Relaxed structures from a DFT study of self-trapped holes (a peroxide at charge +2) in amorphous In-Ga-Zn oxide (In:Ga:Zn = 1:4:1)

They can include metastable forms and reference structures, such as a clean host or a free molecule. Learned potentials proposed many of the starting structures, and made any amorphous part.

A periodic cell (Ga48In12O102Zn12, charge +2), relaxed in r2SCAN:
174
Lattice="12.8658 0 0 0 12.8658 0 0 0 12.8658" pbc="T T T"
O 10.294 1.607 0.103
O 4.742 6.388 0.119
Ga 9.729 6.711 0.3
O 12.556 3.509 0.394
O 7.405 2.009 0.522
O 1.807 6.848 0.462
Ga 8.761 0.746 0.676
In 6.647 7.16 0.66
Zn 7.665 10.361 0.741
O 4.195 0.516 0.804
Ga 7.985 3.913 0.787
O 11.471 7.065 0.826
Ga 4.135 11.357 0.792
Zn 4.735 4.575 0.86
O 9.682 4.832 0.855
Zn 12.072 5.227 1.039
O 0.316 9.252 0.995
O 2.245 11.672 1.078
Ga 5.697 1.604 1.299
Ga 11.542 2.254 1.31
In 2.009 0.915 1.466
O 6.479 9.049 1.513
O 6.72 5.213 1.567
O 12.778 0.983 1.815
O 9.197 10.105 1.947
O 3.139 4.555 1.969
Ga 1.968 5.924 2.059
O 9.044 6.961 2.189
O 5.37 3.084 2.336
O 9.283 0.425 2.444
O 0.346 5.358 2.625
Ga 12.469 9.61 2.588
O 4.353 10.736 2.566
O 11.717 11.338 2.615
O 6.375 0.511 2.73
O 8.178 3.428 2.711
Ga 9.879 11.582 2.746
O 10.993 3.109 2.831
Ga 9.473 8.547 2.912
Ga 5.621 9.469 3.045
Zn 2.478 10.94 3.011
O 2.458 2.126 3.074
In 9.572 5.024 3.054
O 2.784 7.167 3.235
Ga 3.805 3.399 3.341
Ga 12.755 12.705 3.257
Ga 6.558 4.324 3.371
O 11.159 8.795 3.614
O 1.129 9.78 3.61
O 1.668 12.606 3.625
In 8.045 1.577 3.849
O 5.609 7.755 3.794
O 4.868 4.859 4.087
Ga 4.243 6.528 4.141
Ga 5.696 12.374 4.121
O 6.462 10.678 4.213
Ga 11.293 2.287 4.438
O 7.704 5.593 4.426
Ga 1.889 8.327 4.441
O 8.332 8.692 4.39
O 9.393 11.458 4.546
O 11.749 0.469 4.641
Ga 2.79 0.979 4.574
O 10.746 5.527 4.625
In 0.003 5.369 4.683
O 0.317 7.444 4.698
O 4.228 2.178 4.793
Ga 7.207 7.304 4.786
O 4.011 12.334 4.944
O 6.887 3.134 4.984
O 9.631 2.11 5.194
Ga 8.024 10.34 5.168
O 12.497 3.301 5.34
O 3.282 9.242 5.263
O 6.779 0.472 5.371
Ga 11.865 8.691 5.394
Ga 10.846 11.96 5.602
O 1.855 4.696 5.729
O 12.027 10.582 5.713
Ga 5.705 2.007 5.843
O 3.711 6.796 5.894
Ga 3.502 10.924 6.077
O 1.911 1.488 6.188
Zn 7.582 4.527 6.173
Ga 1.099 3.142 6.414
O 6.42 7.675 6.377
Ga 10.439 5.678 6.458
Ga 4.641 8.32 6.548
O 10.302 8.444 6.598
O 1.796 11.509 6.576
O 9.437 7.237 6.667
O 0.299 8.666 6.848
O 12.214 5.836 6.865
O 8.061 10.736 6.937
Ga 9.713 2.504 7.011
O 9.335 4.34 7.043
Ga 2.805 5.658 7.003
O 4.898 10.133 6.96
Zn 7.872 12.738 7.055
Ga 0.445 10.422 7.225
O 10.214 12.594 7.157
O 6.397 5.145 7.544
Ga 1.957 0.257 7.552
O 8.212 1.706 7.644
O 5.204 2.232 7.562
O 11.28 2.087 7.887
Ga 0.115 7.165 7.859
Zn 9.236 9.442 7.971
O 3.566 4.378 8.061
O 1.899 6.756 8.242
Ga 6.634 6.966 8.158
O 0.963 3.424 8.259
O 4.67 7.615 8.337
O 3.531 12.499 8.293
O 6.345 12.542 8.272
Ga 11.547 0.115 8.356
Ga 5.39 3.937 8.497
In 6.28 10.484 8.53
O 12.216 11.036 8.537
O 7.467 8.706 8.613
O 0.545 0.513 8.652
O 2.095 9.71 8.789
Ga 4.996 0.829 8.87
Ga 12.117 3.275 9.011
Ga 3.016 8.116 9.123
Ga 2.551 3.477 9.299
O 11.932 7.673 9.28
O 11.165 4.767 9.432
Ga 7.977 1.752 9.455
Ga 3.074 11.122 9.52
O 3.469 1.95 9.681
O 6.414 2.671 9.73
O 7.637 6.409 9.665
O 4.555 10.112 9.842
O 9.848 9.813 9.908
O 10.985 0.12 10.121
O 9.288 2.877 10.097
O 5.051 4.763 10.218
In 12.039 9.707 10.151
In 8.905 4.884 10.253
Zn 9.524 11.675 10.325
O 8.226 0.234 10.429
Ga 11.594 6.255 10.409
O 12.471 2.326 10.631
In 8.093 8.356 10.626
O 7.092 10.492 10.632
O 5.327 0.26 10.714
In 0.411 0.169 10.754
O 3.186 7.305 10.773
O 1.966 4.13 10.929
Zn 5.038 6.524 10.883
O 2.374 12.034 10.968
Zn 10.519 1.778 11.068
Zn 1.854 6.04 11.23
O 9.961 6.433 11.247
Ga 6.011 3.594 11.279
O 0.627 8.728 11.332
Ga 6.841 12.215 11.372
O 6.037 8.102 11.463
Ga 5.296 9.794 11.49
In 3.705 1.184 11.623
O 12.571 11.294 11.563
O 12.86 6.013 11.68
Ga 0.758 3.126 11.866
O 7.526 4.436 11.907
O 1.666 1.517 12.288
In 1.414 10.432 12.41
O 4.901 2.862 12.546
O 3.582 9.716 12.603
O 8.427 7.984 12.676
O 5.713 11.198 12.695
Ga 0.135 7.691 12.816
Zn 3.421 7.815 12.807
O 8.203 12.04 12.791

A periodic cell (Ga48In12O102Zn12, charge +2), relaxed in HSE06:
174
Lattice="12.8658 0 0 0 12.8658 0 0 0 12.8658" pbc="T T T"
O 10.304 1.592 0.106
O 4.751 6.412 0.126
Ga 9.743 6.693 0.305
O 12.557 3.499 0.369
O 1.809 6.865 0.487
O 7.408 2.033 0.551
Ga 8.76 0.769 0.687
In 6.651 7.169 0.65
O 4.221 0.522 0.796
Ga 7.971 3.931 0.806
O 11.481 7.059 0.827
Zn 7.632 10.414 0.768
Ga 4.134 11.352 0.779
Zn 4.743 4.596 0.877
O 9.665 4.83 0.88
Zn 12.116 5.229 1.026
O 0.301 9.274 0.989
O 2.253 11.682 1.058
Ga 5.708 1.606 1.324
Ga 11.553 2.253 1.302
In 2.021 0.909 1.45
O 6.5 9.042 1.527
O 6.715 5.233 1.579
O 12.798 0.987 1.798
O 9.188 10.124 1.944
O 3.141 4.553 1.973
Ga 1.98 5.926 2.071
O 9.063 6.974 2.191
O 5.379 3.092 2.344
O 9.26 0.428 2.452
O 4.339 10.703 2.541
O 0.364 5.35 2.632
Ga 12.459 9.621 2.585
O 11.714 11.351 2.611
O 8.173 3.451 2.735
Ga 9.878 11.595 2.743
O 6.375 0.53 2.758
O 10.992 3.089 2.82
Ga 9.464 8.566 2.907
O 2.498 2.097 3.049
In 9.563 5.043 3.049
Ga 5.622 9.473 3.044
Zn 2.467 10.939 2.984
Ga 12.758 12.717 3.239
Ga 3.814 3.394 3.336
O 2.781 7.154 3.261
Ga 6.557 4.342 3.384
O 11.151 8.811 3.611
O 1.129 9.767 3.588
O 1.665 12.602 3.616
O 5.599 7.775 3.821
In 8.04 1.6 3.858
O 4.862 4.867 4.075
Ga 5.705 12.389 4.144
Ga 4.247 6.536 4.162
O 6.464 10.695 4.2
Ga 11.287 2.288 4.429
O 7.693 5.612 4.434
Ga 1.871 8.324 4.436
O 8.319 8.709 4.382
O 9.405 11.453 4.539
O 11.75 0.47 4.621
Ga 2.796 0.968 4.561
O 10.751 5.495 4.61
In 0.001 5.368 4.68
O 0.302 7.445 4.702
O 4.219 2.181 4.803
Ga 7.204 7.322 4.797
O 4.008 12.318 4.933
O 6.879 3.144 4.995
O 9.632 2.097 5.194
Ga 8.024 10.357 5.158
O 12.502 3.294 5.324
O 3.257 9.214 5.285
O 6.772 0.493 5.382
Ga 11.851 8.693 5.394
Ga 10.86 11.959 5.584
O 1.844 4.689 5.733
O 12.032 10.577 5.714
Ga 5.694 2.024 5.852
O 3.732 6.776 5.916
Ga 3.495 10.901 6.061
O 1.906 1.472 6.167
Zn 7.577 4.54 6.18
Ga 1.097 3.127 6.397
Ga 10.437 5.669 6.436
O 6.419 7.665 6.391
O 9.449 7.236 6.615
Ga 4.643 8.308 6.566
O 10.288 8.422 6.593
O 1.799 11.485 6.582
O 12.203 5.836 6.851
O 0.271 8.656 6.854
O 4.893 10.124 6.947
O 8.055 10.742 6.925
Ga 9.715 2.502 7.008
O 9.341 4.332 7.019
Ga 2.8 5.641 7.001
O 10.236 12.579 7.14
Zn 7.846 12.744 7.068
Ga 0.438 10.406 7.227
Ga 1.943 0.241 7.528
O 5.216 2.233 7.578
O 6.406 5.147 7.567
O 8.236 1.695 7.669
O 11.275 2.083 7.888
Ga 0.101 7.153 7.856
Zn 9.221 9.444 7.964
O 3.569 4.379 8.07
O 0.977 3.384 8.243
O 1.887 6.74 8.226
Ga 6.643 6.964 8.169
Ga 11.539 0.112 8.345
O 3.502 12.509 8.306
O 6.316 12.529 8.272
O 4.67 7.622 8.355
Ga 5.394 3.939 8.51
In 6.263 10.483 8.525
O 0.532 0.494 8.624
O 7.45 8.718 8.614
O 12.232 11.016 8.554
O 2.114 9.683 8.773
Ga 4.976 0.818 8.873
Ga 12.14 3.246 9.01
Ga 2.993 8.082 9.113
Ga 2.551 3.466 9.29
O 11.95 7.65 9.299
O 11.219 4.74 9.441
Ga 7.988 1.772 9.471
Ga 3.057 11.107 9.509
O 3.49 1.962 9.696
O 6.434 2.699 9.739
O 7.689 6.432 9.654
O 4.569 10.159 9.842
O 9.842 9.805 9.906
O 10.975 0.116 10.102
O 9.29 2.895 10.127
O 5.067 4.784 10.22
In 12.022 9.695 10.156
In 8.905 4.892 10.293
Zn 9.521 11.675 10.323
O 8.217 0.235 10.415
Ga 11.621 6.224 10.419
O 12.498 2.279 10.626
In 8.068 8.38 10.624
O 7.099 10.5 10.63
In 0.402 0.131 10.714
O 5.325 0.279 10.723
O 3.167 7.298 10.771
O 1.95 4.114 10.912
Zn 5.019 6.542 10.89
O 2.318 11.989 10.945
Zn 10.53 1.771 11.069
Ga 6.021 3.619 11.28
Zn 1.862 6.016 11.259
O 10.005 6.371 11.274
O 0.608 8.747 11.342
Ga 6.837 12.222 11.362
O 6.03 8.12 11.458
Ga 5.286 9.805 11.482
In 3.747 1.249 11.642
O 12.536 11.296 11.562
O 0.011 6.025 11.704
Ga 0.772 3.089 11.861
O 7.524 4.45 11.924
O 1.716 1.518 12.292
In 1.388 10.451 12.4
O 4.915 2.894 12.548
O 8.423 7.92 12.643
O 3.575 9.729 12.585
O 5.715 11.189 12.694
Ga 0.137 7.705 12.824
Zn 3.413 7.83 12.804
O 8.171 12.082 12.8

A periodic cell (Ga48In12O102Zn12, charge +1, net moment 1 μB), relaxed in r2SCAN:
174
Lattice="12.8658 0 0 0 12.8658 0 0 0 12.8658" pbc="T T T"
O 10.293 1.558 0.126
O 4.707 6.331 0.063
Ga 9.741 6.702 0.353
O 7.403 1.885 0.472
O 12.571 3.555 0.455
Ga 8.755 0.614 0.629
O 1.738 6.864 0.577
In 6.603 7.11 0.604
Zn 7.966 10.004 0.607
O 4.197 0.488 0.769
Ga 7.988 3.849 0.753
Zn 4.668 4.528 0.803
O 11.517 6.984 0.812
Ga 4.156 11.315 0.775
O 9.654 4.801 0.868
O 0.216 9.25 0.904
O 2.263 11.636 1.099
Ga 5.694 1.57 1.265
Ga 11.55 2.242 1.311
Zn 12.103 5.211 1.268
In 2.031 0.889 1.441
O 6.464 9.013 1.432
O 6.712 5.165 1.493
O 12.793 0.966 1.817
O 3.078 4.527 1.955
O 9.288 9.999 2.035
Ga 1.976 5.954 2.131
O 9.094 6.948 2.195
O 5.331 3.071 2.273
O 9.27 0.33 2.407
Ga 12.547 9.559 2.564
O 4.406 10.742 2.562
O 11.796 11.293 2.639
O 6.367 0.508 2.706
O 8.159 3.357 2.651
Ga 9.958 11.53 2.728
O 11.022 3.108 2.844
O 0.356 5.51 2.851
Ga 9.564 8.457 3.031
Ga 5.656 9.412 2.996
O 2.437 2.095 3.066
In 9.503 4.994 3.062
O 2.899 7.235 3.145
Zn 2.532 10.884 3.057
Ga 3.783 3.382 3.311
Ga 6.529 4.297 3.315
Ga 12.806 12.687 3.262
O 11.288 8.723 3.638
O 1.222 9.624 3.56
O 1.709 12.553 3.655
In 8.064 1.533 3.818
O 5.685 7.741 3.828
O 4.842 4.837 4.065
Ga 4.301 6.532 4.13
O 6.493 10.668 4.123
Ga 5.695 12.345 4.067
O 7.638 5.543 4.305
Ga 11.313 2.259 4.45
Ga 2.093 8.273 4.512
O 8.379 8.643 4.475
O 9.505 11.408 4.535
O 11.79 0.444 4.64
Ga 2.796 0.975 4.581
O 10.662 5.684 4.585
O 4.235 2.173 4.754
O 6.893 3.079 4.913
In 12.758 5.357 4.892
Ga 7.257 7.228 5.001
O 0.435 7.508 4.977
Ga 8.044 10.378 5.036
O 4.061 12.369 4.982
O 9.647 2.05 5.183
O 3.381 9.416 5.223
O 6.813 0.417 5.335
O 12.524 3.256 5.356
Ga 11.885 8.794 5.443
Ga 10.931 11.932 5.628
O 3.354 6.932 5.692
Ga 5.724 1.963 5.792
O 12.171 10.602 5.771
O 1.755 4.837 5.931
Zn 7.683 4.436 6.094
O 1.927 1.513 6.195
Ga 3.554 11.035 6.184
Ga 10.187 6.015 6.383
O 6.125 7.583 6.446
Ga 1.141 3.19 6.451
Ga 4.448 8.347 6.539
O 8.468 6.777 6.571
O 10.64 8.087 6.555
O 1.795 11.529 6.596
O 8.068 10.614 6.828
O 9.422 4.325 6.949
O 11.967 5.775 6.909
O 0.532 8.563 6.906
Ga 9.751 2.519 7.011
Zn 7.988 12.703 7.019
O 4.838 10.115 7.127
O 10.192 12.553 7.14
Ga 2.728 5.939 7.241
Zn 9.076 8.838 7.273
Ga 0.556 10.378 7.406
O 5.17 2.222 7.491
O 6.452 5.001 7.484
Ga 1.913 0.286 7.559
O 8.242 1.688 7.631
Ga 7.124 6.737 7.914
Ga 12.705 7.118 7.892
O 11.252 2.006 7.959
O 3.521 4.444 8.058
O 3.835 7.494 8.076
O 3.556 12.536 8.229
O 6.416 12.527 8.219
O 0.935 3.278 8.297
Ga 5.331 3.922 8.418
In 6.448 10.443 8.414
Ga 11.467 12.841 8.441
O 7.604 8.623 8.536
O 12.079 10.902 8.545
O 1.432 6.426 8.55
O 0.504 0.364 8.693
Ga 5.063 0.854 8.832
O 1.931 9.96 8.868
Ga 12.085 3.239 9.03
Ga 2.535 3.468 9.275
O 11.699 7.719 9.314
Ga 3.019 8.505 9.35
Ga 7.97 1.659 9.436
O 11.137 4.714 9.547
O 3.474 1.954 9.644
O 7.818 6.346 9.598
Ga 3.116 11.292 9.562
O 6.343 2.496 9.697
O 4.321 9.906 9.87
O 9.264 2.788 10.098
O 10.952 0.068 10.215
O 5.139 4.734 10.154
In 8.964 4.795 10.28
In 11.925 9.722 10.288
Ga 11.522 6.273 10.449
O 8.159 0.201 10.515
Zn 1.668 6.11 10.527
O 6.927 10.421 10.506
O 5.207 0.103 10.613
In 8.227 8.307 10.58
O 9.847 9.792 10.611
O 12.468 2.34 10.692
In 0.411 0.23 10.822
O 3.153 7.333 10.768
O 1.968 4.173 10.881
Zn 4.965 6.469 10.856
Zn 9.54 11.662 10.863
O 2.415 12.141 11.025
Zn 10.524 1.77 11.091
Ga 6.022 3.513 11.213
O 9.908 6.411 11.323
O 0.661 8.735 11.284
Ga 6.755 12.125 11.301
O 6.077 8.013 11.376
Ga 5.288 9.695 11.471
In 3.687 1.169 11.583
O 0.049 6.055 11.566
O 12.626 11.341 11.62
Ga 0.769 3.234 11.885
O 7.541 4.32 11.864
O 1.674 1.598 12.31
In 1.429 10.406 12.428
O 4.898 2.824 12.492
O 3.592 9.649 12.629
O 5.698 11.171 12.619
O 8.418 8.028 12.712
O 8.374 11.825 12.712
Ga 0.169 7.627 12.759
Zn 3.31 7.712 12.774

A periodic cell (Ga48In12O102Zn12, charge +1, net moment 1 μB), relaxed in HSE06:
174
Lattice="12.8658 0 0 0 12.8658 0 0 0 12.8658" pbc="T T T"
O 10.299 1.535 0.131
O 4.712 6.347 0.063
O 12.563 3.548 0.435
Ga 9.752 6.691 0.362
O 7.407 1.889 0.494
Ga 8.752 0.611 0.634
O 1.734 6.892 0.613
In 6.602 7.115 0.593
Zn 7.987 9.993 0.612
O 4.212 0.485 0.752
Ga 7.976 3.857 0.763
Zn 4.662 4.536 0.803
O 11.527 6.965 0.815
Ga 4.158 11.309 0.759
O 9.634 4.804 0.891
O 0.192 9.265 0.907
O 2.268 11.646 1.083
Ga 5.694 1.572 1.27
Ga 11.557 2.234 1.303
Zn 12.127 5.199 1.289
In 2.039 0.886 1.419
O 6.483 9 1.439
O 6.71 5.18 1.493
O 12.81 0.967 1.805
O 3.077 4.529 1.959
O 9.301 10.001 2.043
Ga 1.978 5.953 2.147
O 9.115 6.962 2.201
O 5.336 3.078 2.268
O 9.244 0.322 2.415
O 4.398 10.713 2.534
Ga 12.544 9.571 2.571
O 11.796 11.303 2.647
O 6.359 0.53 2.724
O 8.152 3.375 2.664
Ga 9.958 11.537 2.733
O 11.02 3.087 2.833
O 0.37 5.498 2.872
O 2.475 2.066 3.037
Ga 9.57 8.466 3.043
Ga 5.662 9.415 2.99
Zn 2.529 10.893 3.033
In 9.483 5.014 3.062
O 2.896 7.221 3.172
Ga 3.79 3.377 3.3
Ga 6.524 4.309 3.314
Ga 12.811 12.699 3.252
O 1.233 9.617 3.539
O 11.294 8.73 3.648
O 1.706 12.55 3.655
In 8.057 1.553 3.817
O 5.673 7.759 3.848
O 4.839 4.841 4.049
Ga 4.305 6.534 4.148
O 6.497 10.683 4.109
Ga 5.708 12.36 4.082
O 7.625 5.559 4.302
Ga 11.302 2.259 4.442
Ga 2.098 8.285 4.506
O 8.37 8.65 4.474
O 9.516 11.397 4.537
O 11.788 0.447 4.625
Ga 2.8 0.968 4.567
O 10.663 5.674 4.57
O 4.223 2.178 4.758
O 6.885 3.088 4.913
In 12.753 5.353 4.894
Ga 7.249 7.238 5.008
O 0.446 7.539 5.024
Ga 8.043 10.386 5.027
O 4.062 12.357 4.97
O 9.643 2.034 5.182
O 3.379 9.398 5.243
O 6.81 0.439 5.339
O 12.515 3.253 5.348
Ga 11.867 8.81 5.455
Ga 10.94 11.939 5.62
O 3.369 6.914 5.71
Ga 5.715 1.981 5.789
O 12.174 10.607 5.783
O 1.739 4.827 5.934
Zn 7.673 4.447 6.094
O 1.917 1.502 6.174
Ga 3.558 11.024 6.175
Ga 1.129 3.178 6.439
Ga 10.18 6.009 6.364
O 6.126 7.579 6.461
O 10.625 8.093 6.549
O 8.468 6.774 6.562
Ga 4.448 8.335 6.555
O 1.804 11.509 6.601
O 8.057 10.615 6.818
O 9.425 4.318 6.915
O 11.953 5.785 6.888
O 0.51 8.551 6.911
Ga 9.753 2.517 7.008
Zn 7.975 12.715 7.027
O 4.835 10.111 7.129
O 10.204 12.543 7.134
Ga 2.72 5.927 7.239
Zn 9.069 8.848 7.276
Ga 0.559 10.368 7.42
Ga 1.901 0.275 7.535
O 5.184 2.231 7.494
O 6.463 5.006 7.504
O 8.263 1.682 7.656
Ga 7.147 6.734 7.92
Ga 12.696 7.102 7.896
O 11.244 2.004 7.963
O 3.524 4.447 8.065
O 3.807 7.504 8.082
O 6.402 12.52 8.216
O 3.539 12.554 8.231
O 0.939 3.244 8.285
Ga 5.335 3.928 8.426
In 6.448 10.445 8.397
Ga 11.459 12.82 8.444
O 1.415 6.391 8.535
O 7.599 8.626 8.538
O 12.079 10.881 8.556
O 0.494 0.34 8.672
Ga 5.058 0.857 8.826
O 1.931 9.967 8.872
Ga 12.094 3.219 9.031
Ga 2.532 3.46 9.263
O 11.711 7.701 9.326
Ga 3.028 8.527 9.358
Ga 7.978 1.674 9.455
O 11.165 4.697 9.56
O 7.88 6.359 9.59
Ga 3.107 11.307 9.558
O 3.496 1.973 9.652
O 6.35 2.507 9.7
O 4.309 9.923 9.872
O 9.266 2.798 10.127
O 10.94 0.055 10.209
O 5.159 4.749 10.154
In 8.976 4.797 10.313
In 11.914 9.715 10.293
O 8.145 0.207 10.522
Zn 1.667 6.107 10.508
Ga 11.538 6.256 10.46
O 6.915 10.425 10.482
O 5.201 0.114 10.606
In 8.219 8.314 10.575
O 9.843 9.782 10.616
O 12.485 2.306 10.688
In 0.421 0.219 10.795
O 3.141 7.344 10.765
O 1.946 4.164 10.859
Zn 4.946 6.477 10.863
Zn 9.533 11.66 10.884
O 2.408 12.162 11.012
Zn 10.531 1.755 11.094
Ga 6.024 3.519 11.21
O 9.938 6.37 11.348
O 0.638 8.755 11.304
Ga 6.74 12.123 11.277
O 6.076 8.023 11.37
Ga 5.283 9.699 11.458
In 3.698 1.182 11.579
O 0.069 6.076 11.571
O 12.631 11.352 11.604
Ga 0.774 3.216 11.88
O 7.54 4.314 11.87
O 1.699 1.606 12.311
In 1.405 10.413 12.438
O 4.903 2.833 12.487
O 3.579 9.662 12.615
O 5.696 11.166 12.6
O 8.416 8 12.697
O 8.382 11.823 12.715
Ga 0.168 7.632 12.771
Zn 3.299 7.72 12.771
